Relaxed surfaces of K3WGaN4 (Pnna)

Miller indices refer to the conventional cell with roughly a = 6.7 Å, b = 10.4 Å, c = 10.9 Å. A slab's termination, or an adsorbate's site, needn't be the most stable one. Unless it was free, the lattice is the bulk crystal's, which may come from another functional.

A (111) slab (12 Ga, 36 K, 48 N and 12 W atoms), relaxed in r2SCAN with the first 63 atoms held:
108
Lattice="11.97 0 0 3.404 11.7158 0 0 0 32.1394" pbc="T T F"
W 10.296 1.516 12.045
K 10.971 10.853 12.246
N 8.733 2.469 12.393
K 2.583 3.06 12.495
N 11.859 2.349 12.624
K 6.013 8.536 12.648
N 5.221 11.327 12.572
K 6.039 2.772 13.049
N 13.81 11.591 13.016
N 5.818 5.51 13.445
Ga 0.224 0.52 13.483
Ga 1.926 6.378 13.483
K 10.296 4.576 13.634
N 12.108 7.132 13.742
N 3.519 7.647 13.703
K 9.269 8.186 13.903
N 4.116 1.051 14.172
W 6.013 11.596 14.238
W 4.311 6.129 14.441
N 2.804 4.959 14.507
K 13.024 9.539 14.775
N 10.186 10.593 14.936
K 8.594 1.433 15.044
N 6.804 10.079 14.975
N 1.102 0.5 15.233
Ga 6.695 5.489 15.195
Ga 8.398 11.347 15.195
K 12.851 3.237 15.63
N 8.484 6.135 15.663
K 4.311 9.19 16.03
N 7.031 3.66 16.054
N 5.102 6.399 16.106
K 4.337 2.95 16.183
N 10.157 3.54 16.285
K 11.322 6.873 16.433
W 8.594 4.494 16.634
W 10.296 10.743 16.837
K 7.567 8.364 17.038
N 8.733 11.696 17.185
K 11.149 0.571 17.288
K 2.609 6.047 17.44
N 13.787 8.838 17.364
N 11.859 11.576 17.417
K 2.635 0.284 17.841
N 10.406 9.102 17.808
N 2.414 3.021 18.237
Ga 10.492 3.889 18.276
Ga 12.194 9.747 18.276
K 6.892 2.088 18.426
N 8.704 4.643 18.534
N 12.085 5.158 18.495
K 5.865 5.697 18.696
W 14.579 9.108 19.03
N 4.116 10.278 18.964
W 12.877 3.64 19.233
N 11.37 2.47 19.299
K 9.62 7.05 19.567
N 6.782 8.105 19.728
N 3.4 7.59 19.767
K 8.594 10.66 19.836
Ga 3.291 3 19.987
Ga 4.993 8.858 19.987
N 13.072 9.727 20.026
K 4.294 0.122 7.024
N 5.354 2.399 7.714
K 7.49 5.618 7.828
N 9.157 7.704 8.693
N 7.078 10.102 8.817
K 11.958 10.817 9.074
W 6.012 2.493 9.423
N 7.527 3.662 9.572
W 7.711 8.571 9.61
N 6.294 7.41 9.817
N 6.786 0.899 10.131
N 10.111 1.31 10.17
K 11.74 3.952 10.154
Ga 8.375 2.144 10.425
Ga 10.09 7.901 10.388
N 4.587 2.981 10.484
K 4.263 5.731 10.719
N 11.858 8.649 10.873
K 4.095 0.047 11.017
N 10.464 6.15 11.326
N 8.533 8.887 11.296
K 7.807 5.476 11.474
N 13.569 6.002 11.505
K 2.863 9.523 11.547
W 12.036 7.006 11.83
K 9.408 0.757 20.172
N 5.141 3.625 20.278
N 1.764 4.013 20.837
K 12.986 6.644 20.81
K 1.05 0.377 21.048
N 3.67 1.234 21.002
N 6.806 1.052 21.113
K 7.877 4.321 21.105
W 5.271 2.11 21.411
W 6.928 8.239 21.607
K 4.239 5.754 21.785
N 5.468 9.329 21.947
N 8.599 8.961 22.119
K 11.134 10.032 22.073
N 7.055 6.559 22.512
Ga 7.247 1.478 23.087
Ga 8.864 7.229 23.134
N 5.603 2.564 23.215
K 7.209 11.231 23.217
K 6.695 4.671 24.46

A (112) slab (12 Ga, 36 K, 48 N and 12 W atoms), relaxed in r2SCAN with the first 44 atoms held:
108
Lattice="11.97 0 0 -5.1619 14.9912 0 0 0 28.3026" pbc="T T F"
Ga 3.236 12.897 12.011
K 1.73 3.09 12.113
K -0.851 10.586 12.113
N 9.222 4.035 12.232
N -0.656 13.708 12.325
K 9.417 7.157 12.444
K 6.836 14.653 12.444
Ga 5.33 4.846 12.546
K 2.405 9.481 12.804
N 3.542 5.477 13.032
N 6.208 3.173 13.062
N 6.923 5.978 13.16
N -3.345 9.826 13.265
W 7.715 4.304 13.374
W 5.134 11.799 13.374
K 0.703 6.425 13.522
K 4.285 1.183 13.576
N 5.244 9.934 13.769
Ga 10.1 3.456 13.884
K 7.741 0.734 14.008
N 3.571 12.592 14.009
N 10.435 1.449 14.113
N 6.697 12.404 14.189
N 1.591 1.261 14.294
K -2.579 13.118 14.294
Ga 7.032 10.396 14.419
N -0.082 3.918 14.533
K 0.877 12.669 14.727
K 4.458 7.428 14.781
W 0.028 2.053 14.929
W -2.553 9.549 14.929
N 8.507 4.027 15.038
N -1.762 7.875 15.143
N -1.046 10.679 15.241
N 1.62 8.375 15.27
K 2.756 4.372 15.499
Ga -0.168 9.007 15.756
K 7.715 6.696 15.858
K 5.134 14.191 15.858
N 5.818 0.145 15.977
N 7.91 9.817 16.07
K 6.013 3.267 16.189
K 3.432 10.762 16.189
Ga 1.926 0.956 16.291
K -1.913 13.915 7.511
N 2.006 1.284 7.937
K 3.112 3.726 8.596
N 0.724 8.247 8.624
K 0.348 11.125 8.629
N -2.107 6.814 9.475
N 0.024 13.84 9.514
W 1.7 0.82 9.684
W -0.891 8.198 9.684
N -1.767 9.805 9.669
K 3.622 10.4 9.849
K 7.67 5.395 10.028
N -3.299 13.907 9.992
K -0.655 4.496 10.073
Ga 1.567 7.433 10.157
N 0.189 1.655 10.324
N 1.887 5.427 10.385
N 5.007 5.135 10.543
N 3.248 1.383 10.639
K 5.865 1.941 10.602
Ga -1.569 14.344 10.725
K 8.014 11.428 10.774
N 3.354 7.867 10.885
W 0.849 13.478 11.139
K 9.599 1.393 11.211
W 3.467 5.986 11.183
N 1.641 11.786 11.262
N -0.04 7.932 11.366
N 4.984 12.172 11.514
N 2.339 14.586 11.566
K 6.099 8.285 11.85
K -0.922 5.576 16.508
N -2.338 14.258 16.733
N 0.171 1.669 16.782
N 5.191 5.91 16.934
N 3.51 2.07 17.038
W 1.698 7.887 17.123
W 4.31 0.381 17.163
K 7.574 12.414 17.181
N 1.799 6.002 17.411
K 9.271 2.348 17.452
Ga 1.542 14.472 17.57
K -0.71 11.884 17.723
N 1.903 12.452 17.719
N 0.169 8.759 17.758
N 3.279 8.441 17.911
N 5.036 12.241 18.023
Ga 3.574 6.418 18.134
K 5.928 9.138 18.166
N 3.293 14.944 18.232
K -2.432 8.41 18.428
K 1.43 3.486 18.48
W 5.985 5.611 18.606
W 3.466 13.076 18.573
N 6.963 4.014 18.698
N 5.137 0.029 18.787
N 7.399 6.829 18.885
Ga 8.558 5.181 19.079
K 4.78 2.7 19.689
N 4.414 5.62 19.677
K 2.062 10.167 19.699
Ga 5.291 11.842 20.088
N 3.504 12.669 20.396
K 2.041 14.953 20.787

A (122) slab (16 Ga, 48 K, 64 N and 16 W atoms), relaxed in r2SCAN with the first 74 atoms held:
144
Lattice="14.5133 0 0 7.0649 14.6836 0 0 0 30.5343" pbc="T T F"
K 16.415 14.181 12.049
K 12.995 11.951 12.178
K 17.663 7.48 12.253
K 6.886 10.254 12.5
K 8.202 2.825 12.654
Ga 7.544 6.715 12.677
W 12.877 3.517 12.769
N 5.676 1.195 13.046
W 16.725 10.707 13.035
Ga 4.012 0.166 13.127
N 18.417 11.481 13.137
K 20.252 13.581 13.105
N 5.87 7.76 13.225
N 12.932 1.692 13.329
N 9.219 7.721 13.294
N 11.185 4 13.382
N 14.267 4.646 13.432
K 11.939 6.743 13.551
N 7.01 5.144 13.714
N 15.335 11.855 13.666
K 10.406 10.255 13.83
N 8.079 12.352 13.949
N 11.161 12.998 13.999
N 2.348 0.623 14.052
N 13.127 9.277 14.087
N 3.928 5.517 14.244
N 16.475 9.238 14.156
N 9.605 1.12 14.335
Ga 11.269 2.149 14.254
K 2.094 3.417 14.276
W 5.621 6.292 14.345
W 9.468 13.482 14.612
Ga 14.801 10.283 14.704
K 14.143 14.173 14.727
K 15.459 6.744 14.88
K 4.682 9.518 15.128
K 9.35 5.048 15.202
K 5.93 2.817 15.332
K 17.663 13.03 15.407
K 14.335 1.12 15.654
K 8.202 8.375 15.807
Ga 7.544 12.265 15.83
W 12.877 9.067 15.922
W 9.66 1.573 16.189
N 5.676 6.744 16.2
N 11.352 2.347 16.29
K 13.187 4.448 16.259
Ga 4.012 5.716 16.281
N 9.219 13.271 16.447
N 20.383 13.31 16.378
N 12.932 7.242 16.482
N 11.185 9.55 16.535
N 14.267 10.196 16.585
K 11.939 12.293 16.705
N 8.271 2.721 16.82
N 7.01 10.694 16.868
K 3.341 1.122 16.983
N 15.527 3.218 17.103
N 6.062 0.144 17.241
N 4.096 3.865 17.153
N 16.861 6.173 17.206
N 9.41 0.105 17.309
Ga 11.269 7.698 17.407
K 16.607 8.967 17.429
N 18.441 11.067 17.397
N 9.605 6.67 17.488
W 20.134 11.842 17.499
W 2.403 4.348 17.766
Ga 7.736 1.149 17.857
K 7.078 5.039 17.881
K 15.459 12.294 18.034
K 12.131 0.384 18.281
K 9.35 10.598 18.356
K 5.93 8.367 18.485
Ga 3.861 5.571 7.845
N 16.625 4.738 8.198
K 13.972 5.421 8.492
K 3.358 2.118 8.973
N 21.239 14.108 9.118
K 6.675 4.805 9.347
K 15.646 12.344 9.324
Ga 7.659 1.235 9.528
W 19.854 12.612 9.587
K 5.821 8.103 9.86
W 16.85 5.174 10
N 4.055 5.895 9.959
K 12.145 1.359 10.07
N 6.042 2.252 10.154
N 5.449 10.879 10.193
N 18.284 13.23 10.17
Ga 11.22 9.52 10.291
N 6.951 13.706 10.265
K 10.612 4.99 10.631
N 15.419 6.269 10.638
N 14.172 14.33 10.657
N 8.084 6.741 10.801
N 13.124 3.71 10.929
N 11.2 7.593 10.892
N 9.351 9.765 10.995
K 9.445 12.458 10.969
N 3.928 0.038 11.072
N 2.102 3.681 11.141
Ga 18.32 11.245 11.143
W 5.658 0.739 11.204
N 16.606 10.374 11.163
W 9.444 7.95 11.448
K 14.23 8.505 11.396
Ga 14.903 4.673 11.599
K 1.153 1.249 11.677
K 4.731 3.93 12.049
K 10.591 3.97 18.45
K 14.152 6.609 18.845
Ga 14.907 3.159 18.951
K 8.136 14.032 19.01
W 12.843 14.622 19.121
W 9.627 7.135 19.332
N 13.209 4.163 19.41
K 12.966 10.127 19.445
Ga 18.54 11.281 19.391
N 20.265 12.148 19.377
N 13.039 12.826 19.44
N 11.343 7.864 19.457
N 4.093 0.503 19.616
N 2.188 4.126 19.602
N 7.209 1.147 19.731
K 4.954 3.051 19.742
N 14.433 1.571 19.941
N 8.178 8.223 19.894
N 15.353 8.852 20.253
N 18.557 9.281 20.345
N 16.901 11.655 20.338
N 11.264 1.965 20.409
N 9.266 5.62 20.393
K 16.513 14.405 20.487
W 12.952 2.676 20.59
K 17.552 6.451 20.602
W 16.985 9.91 20.92
Ga 7.656 6.624 21.04
K 8.869 3.013 21.191
K 6.561 10.087 21.261
K 2.107 1.873 21.359
N 15.6 8.418 21.389
K 11.963 5.759 21.565
N 13.052 3.315 22.291
